Relaxed structures: amorphous SiO2/HfO2 with an oxide layer of 75% Ra and 25% Zr

Each slab has the added oxide between SiO2 below and HfO2 above. Learned potentials melted, quenched and relaxed it. DFT then relaxed only its middle, for up to 12 steps.

A slab (Hf24O106Ra6Si24Zr2), relaxed in r2SCAN:
162
Lattice="10.5 0 0 0 10.5 0 0 0 30" pbc="T T F"
O 0.461 9.756 5.245
O 0.655 1.933 5.35
O 9.621 7.134 5.44
O 3.019 0.403 5.678
O 9.746 4.379 5.744
Si 1.363 0.512 5.854
Si 9.87 8.713 5.938
O 8.379 9.39 5.928
Si 10.28 2.947 6.335
Si 9.252 5.818 6.388
O 5.738 10.232 6.357
Si 4.124 10.233 6.735
O 7.651 5.815 6.793
O 3.642 8.702 6.796
O 8.962 2.128 6.873
O 4.944 6.432 6.871
Si 7.14 9.61 6.985
O 2.16 6.698 7.334
O 0.056 8.493 7.391
O 1.25 0.537 7.47
Si 3.674 7.267 7.506
Si 6.43 6.566 7.586
O 6.796 8.162 7.649
O 0.745 3.134 7.65
O 10.139 5.967 7.744
Si 0.728 7.141 7.987
O 7.773 0.113 8.099
O 4.055 0.388 8.228
Si 8.644 1.46 8.325
Si 0.999 1.764 8.507
O 7.608 2.562 9.034
O 6.143 5.999 9.107
O 3.961 7.389 9.101
O 10.043 1.274 9.164
O 2.276 1.825 9.518
Si 3.083 0.295 9.594
O 0.947 7.097 9.586
O 5.025 3.778 9.765
O 1.7 10.02 9.967
Si 6.488 3.076 10.123
Si 5.225 6.916 10.061
O 2.569 4.983 10.19
O 6.247 8.047 10.58
Si 1.409 6.034 10.72
O 5.915 1.743 10.807
Si 3.994 4.501 10.817
O 4.057 10.289 10.802
O 7.225 3.992 11.249
O 0.157 5.134 11.211
O 4.714 5.936 11.254
Zr 0.655 0.638 11.382
O 10.397 2.472 11.371
O 1.99 6.903 11.944
O 7.074 10.278 11.854
Si 6.675 8.733 11.98
O 3.762 3.608 12.149
Si 6.25 1.106 12.226
Si 0.004 3.845 12.195
O 9.805 10.123 12.348
O 2.183 1.403 12.406
Si 4.038 9.889 12.408
O 8.001 8.084 12.654
O 5.177 8.695 12.719
Si 7.561 3.76 12.844
O 2.575 9.292 12.813
O 4.881 0.682 13.027
O 7.159 2.133 13.09
Si 2.65 2.811 13.082
O 9.155 4.001 13.077
O 1.325 3.777 13.161
Si 1.774 7.861 13.243
Si 9.265 8.961 13.372
O 0.157 8.071 13.513
O 6.729 4.548 13.924
Ra 4.895 6.413 14.42
O 3.276 2.516 14.526
O 2.408 7.261 14.551
O 8.702 9.438 14.784
O 3.76 10.106 15.577
Ra 6.127 2.493 15.69
O 0.937 0.407 15.845
Hf 2.658 1.224 16.005
O 5.875 8.202 16.27
O 8.711 2.408 16.485
O 4.374 4.659 16.519
Ra 0.854 8.271 16.566
O 8.696 7.318 16.75
Zr 7.822 9.02 16.694
O 1.626 2.825 16.887
O 6.368 0.261 17.092
Hf 10.194 1.408 17.142
Ra 9.387 4.871 17.145
Hf 4.757 9.622 17.205
Hf 2.83 4.307 17.607
O 9.284 10.227 17.591
O 1.365 5.694 17.689
O 3.465 0.792 17.861
Ra 5.801 6.242 18.274
O 3.801 8.29 18.48
O 7.035 8.672 18.742
O 10.434 2.081 19.01
O 7.516 4.217 19.04
O 3.547 3.101 19.068
O 0.286 7.87 19.239
O 3.381 5.613 19.288
Ra 7.429 1.29 19.396
Hf 1.324 6.117 19.701
O 10.13 4.961 19.837
Hf 3.456 1.216 19.933
O 4.848 10.26 20.125
O 2.151 10.069 20.263
Hf 3.782 8.619 20.434
Hf 0.298 3.224 20.611
Hf 7.421 8.443 20.61
Hf 0.417 9.149 20.656
O 8.979 9.731 20.738
Hf 3.929 4.162 20.791
Hf 7.736 4.675 20.87
O 5.746 4.973 20.884
O 4.938 2.271 21.022
O 1.862 4.64 21.001
O 8.411 6.787 20.974
O 1.97 2.07 21.135
O 1.946 7.577 21.126
O 5.476 7.692 21.068
O 8.857 2.828 21.18
O 0.151 3.473 22.766
O 3.648 3.474 22.763
O 7.15 3.475 22.763
O 0.154 8.726 22.759
O 3.652 8.724 22.761
O 7.154 8.726 22.76
O 0.151 0.946 22.959
O 3.651 0.947 22.956
O 7.153 0.949 22.957
O 0.148 6.197 22.96
O 3.652 6.198 22.959
O 7.149 6.197 22.958
Hf 1.9 2.061 23.247
Hf 5.402 2.062 23.245
Hf 8.902 2.063 23.248
Hf 1.9 7.311 23.243
Hf 5.401 7.313 23.244
Hf 8.898 7.311 23.246
Hf 0.149 4.725 24.349
Hf 3.65 4.725 24.348
Hf 7.148 4.725 24.348
Hf 0.151 9.973 24.347
Hf 3.651 9.975 24.345
Hf 7.152 9.976 24.345
O 1.901 3.429 24.72
O 5.4 3.429 24.718
O 8.902 3.43 24.72
O 1.9 8.68 24.714
O 5.403 8.681 24.715
O 8.901 8.68 24.716
O 1.901 0.621 24.773
O 5.4 0.621 24.77
O 8.9 0.622 24.775
O 1.9 5.871 24.771
O 5.4 5.871 24.772
O 8.897 5.871 24.774

A slab (Hf24O106Ra6Si24Zr2), relaxed in r2SCAN:
162
Lattice="10.5 0 0 0 10.5 0 0 0 30" pbc="T T F"
O 3.448 8.718 5.21
O 6.03 9.548 5.34
O 0.634 7.739 5.365
O 8.596 8.468 5.698
O 4.009 0.845 5.806
Si 2.166 7.961 5.936
Si 4.506 9.771 5.921
O 7.993 0.663 5.971
O 9.42 3.087 6.09
Si 7.485 9.611 6.113
O 9.349 5.873 6.181
O 2.666 6.396 6.162
O 3.148 3.468 6.274
Si 9.773 7.464 6.254
O 10.472 0.589 6.356
Si 9.185 1.55 6.649
Si 3.411 1.947 6.869
Si 9.834 4.478 6.895
Si 2.521 4.906 6.87
O 0.948 4.583 7.044
O 1.863 9.152 7.05
Si 1.078 0.036 7.412
O 2.069 1.305 7.527
O 4.611 9.432 7.519
O 7.209 9.273 7.676
O 10.144 7.732 7.831
O 8.902 1.745 8.25
O 4.399 2.02 8.166
O 3.348 5.159 8.227
O 9.188 4.302 8.384
Si 5.838 8.989 8.474
O 0.243 10.16 8.752
O 5.655 7.423 8.862
Si 9.148 2.954 9.242
Si 10.209 8.668 9.169
Si 4.128 2.247 9.82
Si 3 5.035 9.821
O 6.419 5.139 9.849
O 5.937 9.702 9.926
O 10.45 2.757 10.147
O 3.096 3.458 10.069
O 8.947 9.099 10.101
O 7.861 2.911 10.153
Si 5.592 6.492 10.161
O 0.527 7.703 10.15
O 1.552 5.411 10.403
O 3.481 1.004 10.624
O 4.095 5.985 10.567
O 5.447 2.771 10.689
Si 6.699 3.817 10.726
Si 0.614 6.466 11.194
O 6.191 7.406 11.356
Si 6.09 9.062 11.442
O 9.715 5.721 11.63
Si 9.021 9.775 11.582
O 9.332 0.87 11.653
Si 10.344 2.159 11.653
O 2.03 9.727 11.926
Si 2.628 0.747 12.034
O 1.298 1.716 12.076
O 7.304 4.319 12.15
O 7.502 9.621 12.115
O 4.968 9.488 12.431
O 1.371 7.147 12.465
O 9.69 3.283 12.635
Si 8.864 4.713 12.649
O 10.067 9.065 12.6
Si 1.18 8.74 12.925
O 3.404 1.204 13.342
Ra 6.023 1.292 13.548
O 8.645 5.328 14.092
Ra 4.262 7.615 14.242
O 1.618 8.9 14.426
O 4.524 10.039 15.105
Ra 9.744 0.163 15.249
O 5.584 5.299 15.201
O 4.265 2.958 15.407
Zr 3.259 1.184 15.547
O 1.418 1.488 15.819
Hf 7.613 4.987 15.835
O 6.677 0.995 16.096
O 8.659 3.347 16.153
Si 4.856 4.23 16.248
O 7.194 8.756 16.196
O 10.028 8.554 16.577
Hf 5.58 9.812 16.784
O 6.259 3.842 17.025
Ra 0.813 3.981 17.089
O 8.395 6.122 17.174
O 4.606 8.065 17.189
O 3.78 4.744 17.326
O 3.928 0.55 17.41
Zr 7.536 2.17 17.481
Ra 1.828 8.063 17.479
Hf 8.469 8.08 17.495
O 8.931 0.702 17.699
O 6.081 1.857 18.91
O 0.661 5.95 18.879
O 5.911 9.676 18.915
O 5.868 6.007 19.018
O 0.789 2.426 19.087
O 0.595 9.908 19.087
Hf 4.874 7.708 19.22
O 3.602 2.659 19.272
O 8.441 2.897 19.345
Hf 4.337 0.745 19.438
Hf 9.927 1.012 19.435
Hf 4.442 4.582 19.453
O 8.261 8.351 19.503
O 3.35 6.464 19.58
O 3.359 9.223 19.605
Ra 8.331 5.675 20.307
Hf 1.588 5.939 20.603
O 8.318 0.624 20.677
Hf 7.013 2.301 20.654
Hf 1.981 2.655 20.697
Hf 7.08 9.504 20.657
Hf 1.722 9.672 20.713
O 2.968 0.853 20.905
O 5.875 3.991 20.908
O 3.012 4.421 20.883
O 5.733 0.69 21.134
O 0.871 7.806 21.144
O 5.788 7.989 21.086
O 0.507 0.862 21.225
O 0.484 4.285 21.196
O 1.771 2.539 22.814
O 7.021 2.529 22.815
O 1.774 6.027 22.809
O 7.023 6.031 22.812
O 1.773 9.53 22.813
O 7.024 9.525 22.814
O 4.496 2.528 23.008
O 9.744 2.533 23.005
O 4.498 6.028 23.005
O 9.747 6.031 23.002
O 4.498 9.527 23.005
O 9.749 9.534 23.008
Hf 0.362 0.784 23.298
Hf 5.612 0.778 23.299
Hf 0.364 4.282 23.295
Hf 5.613 4.28 23.298
Hf 0.365 7.78 23.293
Hf 5.616 7.778 23.298
Hf 3.028 2.53 24.396
Hf 8.278 2.53 24.398
Hf 3.029 6.028 24.394
Hf 8.281 6.029 24.395
Hf 3.029 9.527 24.396
Hf 8.279 9.528 24.397
O 1.735 0.786 24.767
O 4.175 0.777 24.821
O 6.985 0.779 24.768
O 9.426 0.781 24.823
O 1.736 4.286 24.771
O 4.178 4.279 24.822
O 6.987 4.283 24.768
O 9.428 4.281 24.821
O 1.737 7.779 24.765
O 4.178 7.778 24.822
O 6.988 7.78 24.772
O 9.429 7.779 24.818

A slab (Hf24O106Ra6Si24Zr2), relaxed in r2SCAN:
162
Lattice="10.5 0 0 0 10.5 0 0 0 30" pbc="T T F"
O 0.962 0.732 5.414
O 6.463 9.793 5.36
O 8.982 10.395 5.421
O 3.79 0.089 5.642
O 8.366 7.775 5.598
O 9.45 2.54 5.662
O 7.145 3.904 5.741
Si 7.912 9.303 5.939
Si 9.97 1.032 6.022
O 9.337 5.275 5.971
O 4.889 5.607 6.044
O 4.597 8.189 6.089
Si 5.062 9.721 6.198
Si 2.286 0.317 6.278
O 4.737 3.018 6.284
Si 8.681 3.822 6.309
Si 5.747 4.28 6.476
Si 9.066 6.73 6.653
Si 4.341 6.861 6.949
O 0.046 7.358 6.983
O 1.889 9.407 6.99
O 2.49 1.681 7.152
O 2.732 6.909 7.295
Si 3.699 2.698 7.474
Si 1.471 7.931 7.547
O 9.979 0.842 7.637
O 7.829 9.237 7.573
O 5.452 10.163 7.738
O 8.748 3.639 7.929
O 8.011 6.479 7.913
O 3.157 4.156 8.014
O 6.177 4.528 8.027
O 5.326 6.929 8.259
Si 6.609 5.971 8.634
Si 6.807 9.943 8.628
O 4.516 2.015 8.693
O 0.675 4.201 8.653
O 1.455 8.219 9.105
O 7.813 0.624 9.19
Si 9.442 0.735 9.162
Si 9.769 3.68 9.223
Si 2.112 4.257 9.299
O 9.777 2.167 9.864
O 6.356 9.158 9.943
O 10.161 9.989 10.047
Si 4.03 2.673 10.145
O 2.392 2.838 10.061
O 6.919 5.882 10.21
O 4.389 4.307 10.327
O 1.716 5.471 10.333
Si 0.564 8.62 10.346
O 9.646 4.705 10.515
O 10.138 7.319 10.658
Si 0.252 5.821 11.059
O 3.629 6.638 11.399
O 4.412 1.966 11.516
Si 5.951 9.162 11.528
O 1.65 8.674 11.577
O 4.304 9.135 11.647
Si 4.148 5.143 11.72
Si 6.829 6.171 11.801
O 6.577 7.735 12.038
Si 3.159 8.065 12.036
O 5.597 5.315 12.433
O 6.519 10.297 12.452
O 0.582 5.897 12.634
O 3.32 4.161 12.719
O 8.087 5.676 12.695
Si 3.742 2.508 12.967
Ra 8.995 10.221 13.191
O 2.416 1.744 13.361
O 2.977 7.838 13.608
O 4.879 2.439 14.076
Zr 0.977 7.447 14.117
Si 8.337 6.197 14.234
O 9.359 7.469 14.195
Ra 0.714 3.554 14.281
O 0.879 9.392 14.594
Ra 4.604 10.406 14.726
O 7.028 6.823 14.941
O 8.872 5.006 15.243
O 7.745 9.73 15.363
Ra 5.365 4.569 15.522
O 1.347 6.252 15.525
O 9.678 1.007 15.636
O 2.173 3.826 16.419
Zr 8.175 8.002 16.429
Hf 0.474 10.164 16.368
O 6.133 1.062 16.591
O 10.063 8.396 16.738
O 2.174 0.643 16.787
Hf 8.041 0.567 16.837
O 3.902 6.052 17.062
O 7.532 2.998 17.261
Hf 2.012 5.684 17.343
Hf 8.646 4.7 17.365
O 7.594 6.303 17.555
Hf 2.205 2.375 17.759
O 7.522 9.312 17.822
O 0.007 5.201 17.952
O 9.952 0.132 18.23
O 4.138 3.042 18.192
Hf 5.826 1.983 18.338
O 0.303 2.636 18.269
O 4.792 0.307 18.755
O 1.998 7.119 18.877
Ra 4.943 7.403 18.853
O 2.237 4.35 19.256
O 8.703 4.311 19.476
O 7.391 1.465 19.616
O 6.07 3.8 19.65
Hf 0.249 4.046 19.723
O 2.088 1.582 19.762
Hf 0.342 0.513 19.912
O 1.947 9.592 20.115
Hf 4.019 3.916 20.199
Hf 3.634 0.256 20.333
Ra 7.423 9.415 20.409
Hf 1.158 7.678 20.506
Hf 7.66 3.16 20.581
O 9.942 2.258 20.796
O 4.561 5.653 20.835
O 0.156 5.868 20.798
O 10.136 9.131 20.771
O 4.588 2.072 20.884
O 4.73 9.186 20.904
O 8.585 0.435 22.45
O 8.585 3.931 22.45
O 8.587 7.429 22.447
O 3.332 0.429 22.464
O 3.333 3.919 22.471
O 3.335 7.417 22.463
O 5.856 0.431 22.647
O 5.859 7.427 22.643
O 0.61 0.431 22.659
O 0.611 3.929 22.662
O 5.858 3.929 22.653
O 0.613 7.432 22.654
Hf 4.738 2.179 22.949
Hf 9.994 2.181 22.941
Hf 4.74 5.677 22.948
Hf 9.996 5.681 22.938
Hf 4.742 9.178 22.941
Hf 9.997 9.181 22.939
Hf 7.326 0.432 24.032
Hf 7.329 3.932 24.035
Hf 2.077 7.426 24.048
Hf 7.329 7.431 24.029
Hf 2.078 0.427 24.05
Hf 2.076 3.926 24.055
O 3.369 2.172 24.428
O 8.616 2.185 24.407
O 3.368 5.676 24.423
O 8.617 5.685 24.401
O 3.369 9.173 24.411
O 8.616 9.182 24.399
O 0.925 2.179 24.478
O 6.177 2.181 24.469
O 0.925 5.681 24.475
O 6.178 5.684 24.469
O 0.926 9.179 24.476
O 6.178 9.181 24.462

A slab (Hf24O106Ra6Si24Zr2), relaxed in r2SCAN:
162
Lattice="10.5 0 0 0 10.5 0 0 0 30" pbc="T T F"
O 3.967 4.629 5.261
O 3.258 1.998 5.497
O 1.226 3.705 5.553
O 4.621 7.228 5.594
Si 2.859 3.557 5.856
O 6.643 5.344 5.924
Si 5.016 5.669 6.008
O 9.648 1.973 6.325
O 9.304 4.615 6.304
O 6.356 9.007 6.259
O 3.869 9.921 6.313
O 8.404 7.239 6.362
Si 10.417 3.417 6.535
Si 4.815 8.59 6.528
O 8.76 9.915 6.486
Si 3.644 0.997 6.743
Si 8.084 5.656 6.689
Si 7.81 8.662 6.891
Si 8.967 0.831 7.273
O 5.014 1.647 7.332
O 2.965 3.715 7.468
O 4.716 5.544 7.586
O 7.546 1.38 7.832
O 2.458 1.23 7.885
O 0.539 3.223 8.054
O 4.599 8.04 8.057
O 2.336 6.853 8.242
O 8.011 5.58 8.317
Si 2.073 2.758 8.42
Si 6.07 1.26 8.479
Si 3.93 6.607 8.484
O 7.625 8.585 8.524
O 9.85 0.458 8.568
O 5.637 10.237 8.847
O 10.43 6.488 9.041
O 0.984 8.976 9.133
Si 1.22 7.393 9.309
Si 9.103 5.682 9.545
O 6.056 2.386 9.63
Si 6.647 9.268 9.656
Si 0.21 10.235 9.731
O 2.545 3.333 9.872
O 3.953 5.761 9.889
O 9.656 4.257 10.097
O 1.294 0.745 10.39
O 5.731 8.301 10.533
O 7.458 10.356 10.562
Si 3.449 4.422 10.689
O 8.322 6.383 10.823
O 1.532 7.168 10.88
O 9.867 9.599 10.984
Si 6.07 3.002 11.11
O 8.875 2.079 11.232
O 4.624 3.583 11.409
O 7.152 4.155 11.406
Si 9.807 3.425 11.488
Si 7.838 0.937 11.689
Si 1.463 1.31 11.924
O 0.727 2.753 11.877
Si 7.252 5.705 11.902
O 5.739 6.224 11.906
O 2.676 5.063 11.967
Si 5.286 7.781 12.042
O 6.464 1.741 12.093
Si 2.365 6.667 12.171
O 3.651 7.649 12.257
O 2.868 1.552 12.569
Si 9.869 9.784 12.601
O 9.711 4.458 12.71
O 0.617 0.277 12.928
O 8.482 0.15 12.962
O 5.9 8.702 13.142
O 7.765 6.041 13.382
Zr 9.802 6.351 13.532
O 1.459 6.638 13.498
O 9.827 8.475 13.496
Ra 4.75 0.377 13.786
Ra 2.108 3.574 14.656
O 6.334 2.052 15.396
O 9.795 6.013 15.352
O 3.226 1.272 15.833
Ra 8.072 10.425 15.837
Ra 7.155 5.535 16.046
Ra 1.328 7.675 16.171
O 6.824 8.164 16.199
O 4.293 3.993 16.41
O 4.082 7.018 16.469
Hf 5.077 2.099 16.868
O 5.632 0.08 17.086
O 1.737 5.244 17.077
Hf 5.22 8.634 17.144
O 0.324 9.976 17.277
Hf 2.107 0.741 17.394
O 1.069 2.464 17.437
Hf 3.785 5.459 17.635
O 3.122 9.371 17.856
O 3.552 1.696 18.428
O 6.165 2.78 18.46
Hf 0.964 4.13 18.522
O 5.631 5.547 18.606
O 9.689 7.66 18.78
O 9.538 3.691 18.905
O 5.89 8.377 18.925
O 2.963 6.946 19.101
Zr 10.348 9.539 19.177
O 2.847 4.219 19.327
O 1.529 0.263 19.502
O 9.078 0.537 19.493
Hf 2.912 9.026 19.857
Hf 6.097 3.973 20.018
Ra 6.381 0.313 20.097
O 0.684 5.556 20.249
Hf 2.91 1.815 20.313
Hf 9.534 2.302 20.259
O 7.636 5.53 20.259
Hf 6.063 6.981 20.322
Hf 9.362 6.548 20.385
O 3.861 0.097 20.585
O 0.981 2.75 20.735
Hf 2.768 5.807 20.666
O 1.032 8.476 20.699
O 4.582 2.812 20.88
O 7.749 2.895 20.881
O 4.739 5.411 20.889
O 7.902 8.047 20.891
O 4.358 8.047 20.967
O 2.668 1.633 22.513
O 6.165 1.635 22.511
O 9.664 1.632 22.508
O 2.668 6.883 22.511
O 6.161 6.883 22.513
O 9.666 6.882 22.508
O 2.669 4.16 22.704
O 6.162 4.161 22.705
O 9.668 4.158 22.703
O 2.668 9.409 22.704
O 6.164 9.411 22.703
O 9.666 9.41 22.703
Hf 0.918 3.044 22.991
Hf 4.415 3.043 22.995
Hf 7.915 3.044 22.993
Hf 0.916 8.295 22.99
Hf 4.416 8.293 22.994
Hf 7.915 8.295 22.992
Hf 2.668 0.379 24.095
Hf 6.167 0.38 24.095
Hf 9.667 0.382 24.093
Hf 2.668 5.63 24.095
Hf 6.165 5.629 24.097
Hf 9.667 5.63 24.092
O 0.912 1.675 24.465
O 4.42 1.674 24.471
O 7.918 1.674 24.468
O 0.919 4.482 24.518
O 4.414 4.479 24.526
O 7.915 4.48 24.519
O 0.913 6.924 24.462
O 4.416 6.922 24.469
O 7.918 6.921 24.462
O 0.919 9.734 24.516
O 4.417 9.731 24.522
O 7.915 9.732 24.518

A slab (Hf24O106Ra6Si24Zr2), relaxed in r2SCAN:
162
Lattice="10.5 0 0 0 10.5 0 0 0 30" pbc="T T F"
O 2.502 4.258 5.17
O 5.231 5.897 5.393
O 10.445 3.09 5.589
Si 3.899 4.96 5.82
O 7.493 2.953 6.014
O 7.966 6.501 6.049
O 4.702 3.563 6.147
Si 1.437 3.488 6.183
Si 9.06 3.06 6.529
Si 6.396 6.218 6.536
O 0.376 6.528 6.562
O 2.119 2.193 6.848
O 3.147 6.063 6.793
Si 6.14 3.351 6.897
Si 9.309 6.097 6.932
O 9.16 4.525 7.173
O 5.918 7.503 7.392
O 1.319 4.409 7.543
O 6.425 4.864 7.474
Si 1.668 5.991 7.483
O 9.197 1.808 7.562
O 1.617 9.033 7.735
O 5.834 2.175 7.966
O 5.696 10.062 8.131
O 3.481 0.656 8.212
Si 2.323 1.757 8.4
O 9.209 6.753 8.38
Si 5.029 0.92 8.631
Si 6.169 8.598 8.552
O 7.749 8.847 8.743
O 0.892 1.212 8.921
Si 9.854 1.72 9.045
O 1.892 6.64 8.962
Si 1.497 8.26 9.043
Si 8.946 7.926 9.436
O 2.872 2.74 9.571
O 9.715 3.248 9.72
O 10.456 8.48 9.814
O 5.31 8.263 9.883
O 5.032 1.25 10.246
O 2.58 8.616 10.324
O 9.362 1.075 10.525
Si 3.92 2.359 10.736
Si 4.011 7.999 10.796
O 8.26 7.496 10.857
O 4.686 3.736 11.03
O 4.012 6.408 11.037
Si 9.538 2.66 11.239
Si 4.093 5.02 11.819
O 3.192 1.674 12.022
O 0.494 2.857 12.005
O 2.554 4.669 12.213
O 4.243 8.79 12.225
Ra 0.882 9.745 12.238
O 8.376 2.925 12.264
Si 8.135 7.849 12.434
Ra 6.85 0.797 12.732
Si 1.366 3.866 12.945
O 8.729 9.261 12.877
O 5.183 5.113 13.011
O 6.553 7.834 12.95
O 8.91 6.624 13.217
Si 5.103 8.336 13.531
Si 3.163 1.667 13.674
O 0.348 4.899 13.668
O 0.969 7.556 13.738
O 2.106 2.903 14.047
Si 10.351 6.472 14.029
O 4.655 1.662 14.235
O 2.467 0.397 14.347
O 4.281 7.144 14.307
Si 5.063 5.702 14.514
O 5.323 9.496 14.61
Ra 8.204 4.093 14.78
O 4.035 4.685 15.232
O 6.437 5.961 15.236
O 7.676 1.504 15.276
O 9.941 6.419 15.589
Zr 4.373 0.324 16.008
Ra 7.798 8.15 15.966
Ra 1.988 7.136 16.376
Ra 0.954 1.509 16.453
O 3.688 2.24 16.569
Si 4.114 3.812 16.624
O 2.888 9.849 16.989
Zr 7.926 1.311 17.15
O 9.249 3.027 17.242
O 5.622 3.997 17.18
O 9.295 10.307 17.16
O 6.055 10.462 17.161
O 2.957 4.661 17.429
O 7.823 5.299 18.843
O 0.626 5.438 18.839
O 0.783 8.231 18.834
O 7.772 8.184 18.811
O 0.82 0.258 18.916
O 7.435 2.636 18.885
O 0.859 2.894 18.935
O 4.278 8.281 18.887
O 4.251 0.38 19.011
Hf 9.52 4.156 19.012
O 7.752 0.164 19.121
Hf 6.109 4.143 19.126
Hf 9.573 9.611 19.172
Hf 2.563 9.672 19.157
Hf 5.938 9.697 19.224
O 4.192 3.296 19.257
Hf 2.329 4.249 19.275
O 5.772 5.87 20.2
Hf 7.752 6.874 20.329
O 2.626 5.91 20.372
Hf 0.669 6.928 20.39
Hf 0.774 1.622 20.524
Hf 4.234 1.744 20.546
Hf 4.247 7.155 20.539
Hf 7.731 1.595 20.598
O 9.472 5.814 20.634
O 9.555 0.513 20.716
O 2.513 0.572 20.733
O 5.951 0.549 20.786
O 9.434 3.072 20.788
O 9.506 8.316 20.849
O 2.499 8.408 20.899
O 6.015 8.356 20.913
O 2.4 3.094 21.014
O 6.076 3.106 20.982
O 0.738 1.962 22.606
O 4.235 1.962 22.607
O 7.737 1.964 22.605
O 0.739 7.212 22.608
O 4.236 7.212 22.609
O 7.74 7.213 22.608
O 0.743 4.489 22.803
O 4.242 4.488 22.802
O 7.743 4.49 22.8
O 0.742 9.738 22.802
O 4.241 9.738 22.802
O 7.742 9.739 22.799
Hf 2.491 3.373 23.092
Hf 5.992 3.375 23.09
Hf 9.492 3.376 23.09
Hf 2.491 8.624 23.094
Hf 5.991 8.626 23.091
Hf 9.491 8.625 23.092
Hf 0.742 0.711 24.19
Hf 4.242 0.711 24.191
Hf 7.742 0.711 24.189
Hf 0.744 5.96 24.193
Hf 4.244 5.958 24.193
Hf 7.743 5.96 24.192
O 2.488 2.003 24.565
O 5.989 2.005 24.561
O 9.489 2.005 24.562
O 2.494 4.812 24.617
O 5.994 4.813 24.616
O 9.493 4.813 24.616
O 2.489 7.253 24.568
O 5.989 7.254 24.564
O 9.491 7.255 24.566
O 2.492 10.062 24.616
O 5.993 10.063 24.615
O 9.492 10.063 24.616

A slab (Hf24O106Ra6Si24Zr2), relaxed in r2SCAN:
162
Lattice="10.5 0 0 0 10.5 0 0 0 30" pbc="T T F"
O 4.016 4.548 5.365
O 9.2 5.596 5.437
O 5.059 8.904 5.446
O 1.372 5.433 5.484
O 3.246 7.139 5.545
O 6.581 5.103 5.571
O 7.426 7.683 5.61
O 5.934 2.507 5.729
O 7.062 10.428 5.683
O 8.515 2.015 5.832
O 2.529 9.743 5.823
O 0.161 3.307 6.005
Si 5.436 4.038 6.037
Si 2.9 5.617 5.952
Si 7.759 6.128 6.019
O 0.315 0.647 6.135
Si 3.629 8.592 6.117
Si 6.535 8.962 6.112
Si 0.003 4.905 6.158
Si 7.073 1.446 6.263
Si 9.963 1.967 6.535
Si 1.467 10.311 6.908
O 2.956 5.472 7.578
O 7.894 6.068 7.63
O 0.84 8.974 7.627
O 5.168 4.098 7.652
O 10.377 5.223 7.757
O 3.792 8.636 7.752
O 6.391 8.9 7.751
O 7.075 1.338 7.881
O 2.117 0.875 7.982
O 5.305 6.587 8.111
O 9.82 1.981 8.155
Si 4.356 5.309 8.376
O 4.625 1.343 8.461
Si 5.158 8.145 8.494
Si 9.157 5.873 8.61
Si 0.009 8.726 9.01
O 9.427 9.974 9.023
Si 6.089 1.588 9.127
O 9.706 7.327 9.12
Si 3.113 1.356 9.182
Si 9.625 1.011 9.393
O 6.62 3.008 9.759
O 8.741 4.828 9.778
O 2.685 2.681 9.881
O 4.115 5.285 9.974
O 5.116 8.352 10.059
O 3.046 0.09 10.246
O 6.395 0.486 10.289
O 0.968 8.9 10.287
Si 7.534 4.078 10.574
O 9.806 1.539 10.804
O 6.541 5.266 11.026
Si 2.094 9.681 11.169
Si 4.969 5.382 11.349
Si 4.655 8.318 11.604
O 3.07 8.543 11.786
Si 6.077 0.444 11.885
O 8.151 3.398 11.897
O 4.919 1.565 12.138
Ra 1.291 2.787 12.118
O 4.847 6.797 12.14
O 1.406 0.039 12.349
O 4.427 4.198 12.301
O 5.571 9.459 12.317
O 7.368 0.941 12.738
Si 4.835 2.849 13.128
Si 7.751 2.475 13.187
O 6.325 3.108 13.76
O 10.213 9.17 13.991
Si 0.959 10.175 13.961
O 3.704 2.62 14.211
O 8.893 2.575 14.265
O 1.267 4.095 14.537
O 2.233 9.421 14.612
O 0.691 1.113 14.723
Ra 1.249 6.953 14.713
O 3.582 5.611 15.639
Hf 10.257 3.238 15.657
Zr 2.966 3.832 15.72
O 9.485 5.05 15.992
Ra 6.283 5.182 16.015
Ra 8.797 10.007 16.078
O 6.113 10.456 16.156
Ra 2.643 0.429 16.627
O 7.721 7.523 16.753
O 7.307 2.971 16.918
O 1.5 3.136 16.913
O 4.318 2.611 17
O 0.383 7.558 17.204
Hf 6.062 1.458 17.274
O 9.791 2.426 17.474
Zr 9.116 6.42 17.511
Ra 5.38 8.407 18.259
O 5.085 4.684 18.444
O 7.537 5.299 18.477
O 10.116 9.992 18.567
O 4.87 0.624 18.721
Hf 8.246 3.179 18.708
O 9.979 4.687 18.734
O 7.524 1.01 18.786
O 2.635 9.245 18.796
Hf 0.854 3.144 18.9
O 2.572 4.375 18.951
Hf 0.78 8.412 18.981
O 2.273 1.707 19.225
Hf 4.133 3.016 19.168
O 9.417 7.308 19.447
O 6.342 2.926 19.745
O 9.761 2.223 19.985
Hf 6.147 5.129 20.073
O 4.688 6.685 20.12
Hf 9.582 0.292 20.297
O 1.311 6.884 20.254
Hf 2.982 0.149 20.37
Hf 2.956 5.731 20.43
Hf 6.106 0.812 20.459
Hf 9.94 5.685 20.497
O 4.307 1.721 20.837
O 8.136 4.591 20.836
O 0.955 9.839 20.825
O 0.981 4.333 20.886
O 4.388 4.272 20.917
O 4.701 9.672 20.853
O 7.86 9.985 20.883
O 2.762 0.371 22.535
O 6.265 0.369 22.533
O 9.761 0.37 22.538
O 2.763 5.618 22.524
O 6.265 5.62 22.523
O 9.763 5.618 22.522
O 2.763 3.09 22.722
O 6.261 3.091 22.723
O 9.761 3.091 22.724
O 2.763 8.344 22.727
O 6.262 8.343 22.727
O 9.763 8.343 22.728
Hf 1.013 4.205 23.005
Hf 4.512 4.204 23.007
Hf 8.011 4.205 23.005
Hf 1.013 9.458 23.02
Hf 4.513 9.456 23.017
Hf 8.012 9.457 23.018
Hf 2.762 1.621 24.117
Hf 6.262 1.619 24.116
Hf 9.761 1.623 24.119
Hf 2.762 6.866 24.11
Hf 6.262 6.866 24.11
Hf 9.762 6.865 24.11
O 1.013 0.324 24.495
O 4.516 0.322 24.491
O 8.01 0.324 24.494
O 1.012 2.766 24.534
O 4.511 2.764 24.538
O 8.01 2.766 24.535
O 1.012 5.57 24.48
O 4.513 5.57 24.48
O 8.015 5.571 24.48
O 1.012 8.01 24.539
O 4.511 8.01 24.539
O 8.01 8.011 24.538
